Relaxed structures: Fd-3m ZnGa2O4(100) on R-3m NaInSe2(10-14)

2 cells of ZnGa2O4(100) on 2 of NaInSe2(10-14), with [010] along [1-210]; the film is strained by −0.4% and −4.4% in the plane and +3.0% along its normal. The learned potential PET-MAD placed the film on the substrate, for up to three pairs of terminations. DFT then relaxed up to 6 Å on each side of the interface, with the rest of the substrate held and the rest of the film rigid, and the same atoms of each slab alone.

The interface (36 Ga, 16 In, 16 Na, 72 O, 32 Se and 18 Zn atoms), relaxed in r2SCAN+rVV10:
190
Lattice="7.959 0 0 0 8.2879 0 0 0 56" pbc="T T F"
Se 0.006 5.413 7.011
Se 3.986 5.413 7.011
Na 1.995 3.137 7.223
Na 5.975 3.137 7.223
Se 3.978 0.827 7.339
Se 7.958 0.827 7.339
In 1.994 7.156 7.508
In 5.974 7.156 7.508
Na 0 5.081 10.043
Na 3.98 5.081 10.043
In 0 0.967 10.101
In 3.98 0.967 10.101
Se 1.99 2.865 10.207
Se 5.97 2.865 10.207
Se 1.989 7.309 10.158
Se 5.969 7.309 10.158
Se 0 0.954 12.89
Se 3.98 0.954 12.89
In 1.99 2.878 12.988
In 5.969 2.878 12.988
Na 1.99 7.022 12.988
Na 5.969 7.022 12.988
Se 0 4.801 13.087
Se 3.98 4.801 13.087
Se 1.99 2.865 15.758
Se 5.969 2.865 15.758
Na 0 0.645 15.857
Na 3.98 0.645 15.857
In 0 4.789 15.857
In 3.98 4.789 15.857
Se 1.99 6.712 15.955
Se 5.969 6.712 15.955
Se 0 4.776 18.626
Se 3.98 4.776 18.626
Na 1.99 2.556 18.725
Na 5.969 2.556 18.725
In 1.99 6.699 18.725
In 5.969 6.699 18.725
Se 0 0.335 18.823
Se 3.98 0.335 18.823
Se 1.99 6.687 21.494
Se 5.969 6.687 21.494
In 0 0.322 21.593
In 3.98 0.322 21.593
Na 0 4.466 21.593
Na 3.98 4.466 21.593
Se 1.99 2.246 21.692
Se 5.969 2.246 21.692
Se 3.969 0.305 24.324
Se 0.009 0.328 24.363
In 5.953 2.243 24.444
In 2.001 2.283 24.455
Se 7.923 4.239 24.515
Na 1.981 6.356 24.475
Na 5.973 6.422 24.469
Se 4.011 4.221 24.605
Se 1.986 2.17 27.142
Se 5.984 2.166 27.145
Na 3.77 8.133 27.131
In 7.898 4.024 27.199
In 4.05 3.995 27.422
Na 0.184 8.225 27.407
Se 1.98 5.904 27.665
Se 5.911 5.932 28.079
O 4.184 0.386 29.15
O 0.093 3.901 29.33
O 3.592 3.748 29.539
Ga 1.837 4.243 29.542
Ga 5.802 8.082 29.54
O 7.59 8.26 29.501
Zn 7.012 5.164 30.366
Zn 3.231 0.949 30.604
Ga 7.927 0.142 31.336
Ga 3.964 4.266 31.394
O 1.945 4.426 31.442
O 3.834 6.192 31.398
O 5.874 0.216 31.457
O 7.803 2.024 31.533
O 1.903 0.016 31.628
O 5.879 4.141 31.618
O 0.041 6.412 31.61
O 4.032 2.285 31.746
Ga 2.008 6.341 31.738
Ga 5.99 2.153 31.772
Zn 0.86 3.231 32.605
Zn 4.821 7.336 32.629
O 7.93 0.017 33.531
O 3.953 4.199 33.533
O 1.856 6.478 33.629
Ga 1.87 0.182 33.703
Ga 3.881 2.246 33.712
O 5.838 2.337 33.671
Ga 5.867 4.314 33.696
Ga 7.854 6.378 33.662
O 3.818 0.252 33.821
O 1.943 2.139 33.821
O 7.812 4.41 33.811
O 5.924 6.268 33.814
Zn 6.924 1.14 34.764
Zn 2.927 5.301 34.768
O 1.947 0.256 35.703
O 3.829 2.135 35.701
O 5.927 4.4 35.703
O 7.808 6.279 35.701
Ga 3.882 0.16 35.831
Ga 1.893 2.232 35.828
Ga 7.862 4.304 35.831
Ga 5.872 6.376 35.828
O 5.819 0.063 35.956
O 7.916 2.329 35.957
O 1.84 4.207 35.956
O 3.937 6.473 35.957
Zn 4.876 3.268 36.901
Zn 0.896 7.412 36.901
O 3.931 0.059 37.846
O 1.842 2.333 37.844
O 7.911 4.203 37.846
O 5.822 6.477 37.844
Ga 5.871 0.16 37.971
Ga 7.862 2.232 37.973
Ga 1.892 4.304 37.971
Ga 3.883 6.376 37.973
O 7.812 0.261 38.099
O 5.921 2.132 38.099
O 3.832 4.405 38.099
O 1.942 6.276 38.099
Zn 2.886 1.197 39.043
Zn 6.866 5.341 39.043
O 5.927 0.256 39.987
O 7.808 2.135 39.986
O 1.947 4.4 39.987
O 3.829 6.279 39.986
Ga 7.862 0.16 40.115
Ga 5.872 2.232 40.113
Ga 3.882 4.304 40.115
Ga 1.893 6.376 40.113
O 1.84 0.063 40.241
O 3.937 2.329 40.241
O 5.819 4.207 40.241
O 7.916 6.473 40.241
Zn 0.896 3.268 41.185
Zn 4.876 7.412 41.185
O 7.911 0.059 42.13
O 5.822 2.333 42.129
O 3.931 4.203 42.13
O 1.842 6.477 42.129
Ga 1.892 0.16 42.255
Ga 3.883 2.232 42.257
Ga 5.871 4.304 42.255
Ga 7.862 6.376 42.257
O 3.832 0.261 42.383
O 1.942 2.132 42.384
O 7.812 4.405 42.383
O 5.921 6.276 42.384
Zn 6.912 1.238 43.31
Zn 2.933 5.383 43.31
O 1.946 0.254 44.273
O 3.823 2.134 44.271
O 5.926 4.398 44.273
O 7.802 6.278 44.271
O 5.889 0.02 44.447
Ga 3.91 0.149 44.371
Ga 1.876 2.191 44.412
O 1.91 4.164 44.447
Ga 7.889 4.293 44.371
Ga 5.856 6.335 44.412
O 7.929 2.335 44.55
O 3.95 6.479 44.55
Zn 4.784 3.361 45.453
Zn 0.805 7.505 45.453
O 4.056 0.129 46.303
O 0.076 4.273 46.303
Ga 6.003 0.168 46.362
Ga 2.024 4.312 46.362
O 5.85 2.099 46.573
O 1.846 2.364 46.578
O 1.871 6.243 46.573
O 5.826 6.508 46.578
Ga 7.824 2.363 46.703
Ga 3.845 6.507 46.703
O 7.822 0.396 46.755
O 3.843 4.539 46.755
Zn 3.069 1.13 47.703
Zn 7.049 5.274 47.703
Ga 5.449 2.714 48.39
Ga 1.47 6.858 48.39
O 7.093 3.336 48.457
O 3.114 7.48 48.457
O 3.952 2.169 48.996
O 7.932 6.313 48.996

The strained slab of Fd-3m ZnGa2O4(100) alone (36 Ga, 72 O and 18 Zn atoms), relaxed in r2SCAN+rVV10:
126
Lattice="7.959 0 0 0 8.2879 0 0 0 33.6" pbc="T T F"
O 4.047 0.112 6.851
O 1.979 2.21 6.899
O 7.287 4.128 6.953
Ga 0.632 3.096 7.438
O 7.261 7.475 7.424
Ga 5.591 8.036 7.42
Zn 2.949 1.111 8.022
Zn 7.069 5.496 8.134
O 7.813 2.091 9.062
O 1.944 4.402 9.124
Ga 7.854 0.046 9.155
O 3.845 6.191 9.194
O 5.892 0.351 9.273
O 1.831 8.269 9.337
O 4.002 2.355 9.383
Ga 3.852 4.299 9.397
Ga 5.951 2.286 9.458
O 5.818 4.237 9.451
Ga 1.989 6.311 9.463
O 0.044 6.377 9.57
Zn 0.908 3.281 10.375
Zn 4.827 7.374 10.392
O 7.92 0.068 11.288
Ga 1.874 0.184 11.417
Ga 3.892 2.221 11.447
O 5.845 2.352 11.382
O 3.925 4.182 11.367
O 1.883 6.498 11.402
Ga 5.878 4.339 11.457
Ga 7.877 6.39 11.491
O 3.82 0.272 11.572
O 1.944 2.137 11.56
O 7.823 4.394 11.603
O 5.921 6.293 11.601
Zn 6.902 1.169 12.529
Zn 2.904 5.329 12.563
O 1.945 0.26 13.471
O 3.827 2.139 13.469
O 5.925 4.404 13.471
O 7.806 6.283 13.469
Ga 3.88 0.164 13.599
Ga 1.89 2.236 13.596
Ga 7.86 4.308 13.599
Ga 5.87 6.38 13.596
O 5.817 0.068 13.724
O 7.914 2.333 13.725
O 1.838 4.212 13.724
O 3.934 6.477 13.725
Zn 4.873 3.272 14.668
Zn 0.894 7.416 14.668
O 3.929 0.064 15.614
O 1.84 2.338 15.612
O 7.909 4.208 15.614
O 5.82 6.482 15.612
Ga 5.869 0.165 15.739
Ga 7.86 2.236 15.741
Ga 1.89 4.309 15.739
Ga 3.881 6.38 15.741
O 7.81 0.266 15.867
O 5.919 2.137 15.867
O 3.83 4.409 15.867
O 1.94 6.281 15.867
Zn 2.884 1.202 16.811
Zn 6.864 5.346 16.811
O 5.925 0.26 17.755
O 7.806 2.139 17.754
O 1.945 4.404 17.755
O 3.827 6.283 17.754
Ga 7.86 0.164 17.883
Ga 5.87 2.236 17.88
Ga 3.88 4.308 17.883
Ga 1.89 6.38 17.88
O 1.838 0.068 18.009
O 3.934 2.333 18.009
O 5.817 4.212 18.009
O 7.914 6.477 18.009
Zn 0.894 3.272 18.953
Zn 4.873 7.416 18.953
O 7.909 0.064 19.898
O 5.82 2.338 19.897
O 3.929 4.208 19.898
O 1.84 6.482 19.897
Ga 1.89 0.165 20.023
Ga 3.881 2.236 20.025
Ga 5.869 4.309 20.023
Ga 7.86 6.38 20.025
O 3.83 0.266 20.151
O 1.94 2.137 20.152
O 7.81 4.409 20.151
O 5.919 6.281 20.152
Zn 6.91 1.243 21.078
Zn 2.931 5.387 21.078
O 1.944 0.258 22.04
O 3.821 2.139 22.039
O 5.924 4.402 22.04
O 7.8 6.283 22.039
Ga 3.908 0.153 22.139
Ga 7.887 4.297 22.139
O 5.887 0.025 22.215
Ga 1.874 2.195 22.18
O 1.908 4.169 22.215
Ga 5.854 6.339 22.18
O 7.927 2.34 22.317
O 3.948 6.484 22.317
Zn 4.782 3.365 23.221
Zn 0.803 7.509 23.221
O 4.054 0.133 24.071
Ga 6.001 0.173 24.13
O 0.074 4.277 24.071
Ga 2.022 4.316 24.13
O 5.848 2.104 24.341
O 1.844 2.369 24.346
O 1.869 6.247 24.341
O 5.823 6.513 24.346
O 7.82 0.4 24.523
Ga 7.822 2.368 24.471
O 3.841 4.544 24.523
Ga 3.842 6.512 24.471
Zn 3.067 1.135 25.471
Zn 7.046 5.279 25.471
Ga 5.447 2.719 26.158
O 7.091 3.341 26.224
Ga 1.468 6.862 26.158
O 3.112 7.484 26.224
O 3.95 2.174 26.764
O 7.93 6.318 26.764

The interface (36 Ga, 16 In, 16 Na, 72 O, 32 Se and 18 Zn atoms), relaxed in r2SCAN+rVV10:
190
Lattice="7.959 0 0 0 8.2879 0 0 0 56" pbc="T T F"
Se 0.006 5.413 6.997
Se 3.986 5.413 6.997
Na 1.995 3.137 7.209
Na 5.975 3.137 7.209
Se 3.978 0.827 7.325
Se 7.958 0.827 7.325
In 1.994 7.156 7.494
In 5.974 7.156 7.494
Na 0 5.081 10.029
Na 3.98 5.081 10.029
In 0 0.967 10.088
In 3.98 0.967 10.088
Se 1.989 7.309 10.144
Se 5.969 7.309 10.144
Se 1.99 2.865 10.194
Se 5.97 2.865 10.194
Se 0 0.954 12.876
Se 3.98 0.954 12.876
In 1.99 2.878 12.974
In 5.969 2.878 12.974
Na 1.99 7.022 12.974
Na 5.969 7.022 12.974
Se 0 4.801 13.073
Se 3.98 4.801 13.073
Se 1.99 2.865 15.744
Se 5.969 2.865 15.744
Na 0 0.645 15.843
Na 3.98 0.645 15.843
In 0 4.789 15.843
In 3.98 4.789 15.843
Se 1.99 6.712 15.941
Se 5.969 6.712 15.941
Se 0 4.776 18.612
Se 3.98 4.776 18.612
Na 1.99 2.556 18.711
Na 5.969 2.556 18.711
In 1.99 6.699 18.711
In 5.969 6.699 18.711
Se 0 0.335 18.81
Se 3.98 0.335 18.81
Se 1.99 6.687 21.48
Se 5.969 6.687 21.48
In 0 0.322 21.579
In 3.98 0.322 21.579
Na 0 4.466 21.579
Na 3.98 4.466 21.579
Se 1.99 2.246 21.678
Se 5.969 2.246 21.678
Se 0.002 0.286 24.309
Se 3.974 0.324 24.36
In 1.956 2.228 24.437
In 5.995 2.203 24.464
Se 3.988 4.125 24.511
Na 2.027 6.365 24.543
Na 5.909 6.384 24.489
Se 7.927 4.184 24.572
Na 7.957 8.102 27.124
Se 1.946 2.186 27.189
In 3.933 3.962 27.186
Se 6.046 2.208 27.267
Na 3.933 0.158 27.43
In 7.927 4.308 27.356
Se 2.015 6.001 27.542
Se 5.902 6.152 27.502
O 0.345 0.182 29.219
O 4.156 4.241 29.267
O 0.026 3.693 29.423
Ga 4.245 6.066 29.392
Ga 0.22 1.893 29.485
O 3.638 7.788 29.578
Zn 1.549 7.448 30.247
Zn 5.132 3.404 30.606
Ga 0.472 4.186 31.27
O 4.568 6.156 31.324
Ga 4.368 8.259 31.323
O 0.502 2.109 31.383
O 2.334 3.956 31.432
O 6.252 8.138 31.364
O 0.424 6.136 31.451
O 4.329 1.952 31.565
O 6.501 4.274 31.633
O 2.443 0.152 31.732
Ga 6.455 6.308 31.651
Ga 2.379 2.123 31.764
Zn 7.374 0.908 32.532
Zn 3.423 5.088 32.556
O 4.404 0.061 33.493
O 0.431 4.238 33.481
O 2.541 1.951 33.643
Ga 6.484 4.095 33.625
O 6.532 6.098 33.553
Ga 0.519 6.16 33.635
Ga 4.496 1.994 33.659
O 4.539 3.987 33.75
Ga 2.485 8.239 33.663
O 6.423 2.121 33.753
O 2.444 6.265 33.759
O 0.528 8.129 33.767
Zn 1.43 3.128 34.726
Zn 5.442 7.242 34.71
O 6.415 4.002 35.649
O 2.435 8.146 35.649
O 4.534 2.123 35.65
O 0.554 6.267 35.65
Ga 6.469 2.027 35.778
Ga 4.479 4.099 35.776
Ga 2.489 6.171 35.778
Ga 0.499 8.243 35.776
O 6.523 0.051 35.904
O 0.447 1.93 35.904
O 2.543 4.195 35.904
O 4.426 6.074 35.904
Zn 3.482 0.991 36.848
Zn 7.462 5.135 36.848
O 0.449 0.056 37.792
O 6.518 1.926 37.793
O 4.428 4.2 37.792
O 2.538 6.07 37.793
Ga 0.498 2.027 37.918
Ga 2.489 4.098 37.92
Ga 4.478 6.171 37.918
Ga 6.469 8.242 37.92
O 2.439 2.128 38.046
O 0.548 3.999 38.047
O 6.418 6.272 38.046
O 4.528 8.143 38.047
Zn 5.472 3.064 38.99
Zn 1.493 7.208 38.99
O 0.554 2.123 39.935
O 2.435 4.002 39.933
O 4.534 6.267 39.935
O 6.415 8.146 39.933
Ga 2.489 2.027 40.063
Ga 0.499 4.099 40.06
Ga 6.469 6.171 40.063
Ga 4.479 8.243 40.06
O 2.543 0.051 40.189
O 4.426 1.93 40.188
O 6.523 4.195 40.189
O 0.447 6.074 40.188
Zn 7.462 0.991 41.133
Zn 3.482 5.135 41.133
O 4.428 0.056 42.076
O 2.538 1.926 42.078
O 0.449 4.2 42.076
O 6.518 6.07 42.078
Ga 4.478 2.027 42.203
Ga 6.469 4.098 42.205
Ga 0.498 6.171 42.203
Ga 2.489 8.242 42.205
O 6.418 2.128 42.331
O 4.528 3.999 42.331
O 2.439 6.272 42.331
O 0.548 8.143 42.331
Zn 1.548 3.117 43.261
Zn 5.528 7.261 43.261
O 4.529 2.124 44.216
O 6.406 3.998 44.228
O 0.55 6.268 44.216
O 2.426 8.142 44.228
Ga 6.467 2.006 44.341
Ga 4.46 4.075 44.339
Ga 2.487 6.15 44.341
Ga 0.481 8.219 44.339
O 0.477 1.915 44.377
O 4.457 6.059 44.377
O 6.542 0.067 44.505
O 2.563 4.211 44.505
Zn 3.428 1.07 45.417
Zn 7.407 5.214 45.417
O 6.617 1.975 46.331
Ga 0.621 2.097 46.266
O 2.638 6.119 46.331
Ga 4.6 6.241 46.266
O 0.505 0.116 46.454
O 4.484 4.26 46.454
O 2.438 2.227 46.628
O 0.496 4.006 46.571
O 6.417 6.371 46.628
O 4.476 8.15 46.571
Ga 6.522 0.011 46.742
Ga 2.542 4.155 46.742
Zn 5.847 3.358 47.483
Zn 1.867 7.502 47.483
Ga 4.395 0.147 48.522
Ga 0.415 4.292 48.522
O 6.116 0.416 48.563
O 2.136 4.56 48.563
O 6.767 3.9 48.998
O 2.787 8.043 48.998

The strained slab of Fd-3m ZnGa2O4(100) alone (36 Ga, 72 O and 18 Zn atoms), relaxed in r2SCAN+rVV10:
126
Lattice="7.959 0 0 0 8.2879 0 0 0 33.6" pbc="T T F"
O 0.512 0.313 6.816
O 4.541 4.314 6.854
O 0.021 3.67 7.189
Ga 0.256 1.937 7.292
Ga 3.976 5.831 7.428
O 3.378 7.486 7.369
Zn 1.419 7.542 8.081
Zn 5.182 3.378 8.321
Ga 0.441 4.192 8.967
O 2.343 4.003 9.149
O 6.208 8.118 9.106
Ga 4.307 8.202 9.115
O 0.516 2.097 9.227
O 0.394 6.156 9.217
O 4.327 1.945 9.3
O 4.519 6.162 9.257
O 6.49 4.286 9.447
O 2.437 0.181 9.534
Ga 6.425 6.29 9.47
Ga 2.388 2.16 9.552
Zn 7.343 0.897 10.31
Zn 3.372 5.047 10.43
O 4.396 0.073 11.291
O 0.441 4.253 11.287
O 2.55 1.982 11.432
Ga 6.497 4.09 11.419
O 6.531 6.107 11.367
Ga 0.509 6.164 11.446
Ga 4.498 1.996 11.456
O 6.42 2.116 11.55
Ga 2.472 8.262 11.466
O 4.542 3.978 11.562
O 2.428 6.284 11.573
O 0.517 8.139 11.562
Zn 1.42 3.135 12.529
Zn 5.431 7.251 12.513
O 4.528 2.128 13.454
O 6.409 4.007 13.453
O 0.548 6.272 13.454
O 2.43 8.151 13.453
Ga 6.463 2.032 13.582
Ga 4.473 4.104 13.579
Ga 2.483 6.176 13.582
Ga 0.493 8.248 13.579
O 6.517 0.057 13.708
O 0.441 1.935 13.708
O 2.537 4.201 13.708
O 4.42 6.079 13.708
Zn 3.476 0.996 14.652
Zn 7.456 5.14 14.652
O 0.443 0.062 15.595
O 6.512 1.931 15.597
O 4.423 4.206 15.595
O 2.532 6.075 15.597
Ga 0.492 2.032 15.722
Ga 2.483 4.104 15.724
Ga 4.472 6.176 15.722
Ga 6.463 8.248 15.724
O 2.433 2.133 15.85
O 0.542 4.004 15.851
O 6.413 6.277 15.85
O 4.522 8.148 15.851
Zn 5.466 3.069 16.794
Zn 1.487 7.213 16.794
O 0.548 2.128 17.739
O 2.43 4.007 17.737
O 4.528 6.272 17.739
O 6.409 8.151 17.737
Ga 2.483 2.032 17.866
Ga 0.493 4.104 17.864
Ga 6.463 6.176 17.866
Ga 4.473 8.248 17.864
O 2.537 0.057 17.993
O 4.42 1.935 17.992
O 6.517 4.201 17.993
O 0.441 6.079 17.992
Zn 7.456 0.996 18.936
Zn 3.476 5.14 18.936
O 4.423 0.062 19.88
O 2.532 1.931 19.882
O 0.443 4.206 19.88
O 6.512 6.075 19.882
Ga 4.472 2.032 20.006
Ga 6.463 4.104 20.009
Ga 0.492 6.176 20.006
Ga 2.483 8.248 20.009
O 6.413 2.133 20.135
O 4.522 4.004 20.135
O 2.433 6.277 20.135
O 0.542 8.148 20.135
Zn 1.542 3.122 21.065
Zn 5.522 7.266 21.065
O 4.524 2.13 22.02
O 6.4 4.003 22.032
O 0.544 6.274 22.02
O 2.421 8.147 22.032
Ga 6.461 2.011 22.145
Ga 4.455 4.081 22.143
Ga 2.482 6.155 22.145
Ga 0.475 8.225 22.143
O 0.472 1.92 22.181
O 4.451 6.064 22.181
O 6.537 0.073 22.308
O 2.557 4.217 22.308
Zn 3.422 1.075 23.221
Zn 7.401 5.219 23.221
O 6.611 1.981 24.135
Ga 0.615 2.103 24.07
O 2.632 6.125 24.135
Ga 4.594 6.247 24.07
O 0.499 0.121 24.258
O 4.478 4.266 24.258
O 2.432 2.232 24.432
O 0.491 4.011 24.375
O 6.411 6.376 24.432
O 4.47 8.155 24.375
Ga 6.516 0.016 24.546
Ga 2.537 4.16 24.546
Zn 5.841 3.364 25.287
Zn 1.861 7.508 25.287
Ga 4.389 0.153 26.326
Ga 0.409 4.297 26.326
O 6.11 0.421 26.367
O 2.13 4.565 26.367
O 6.761 3.905 26.802
O 2.781 8.049 26.802
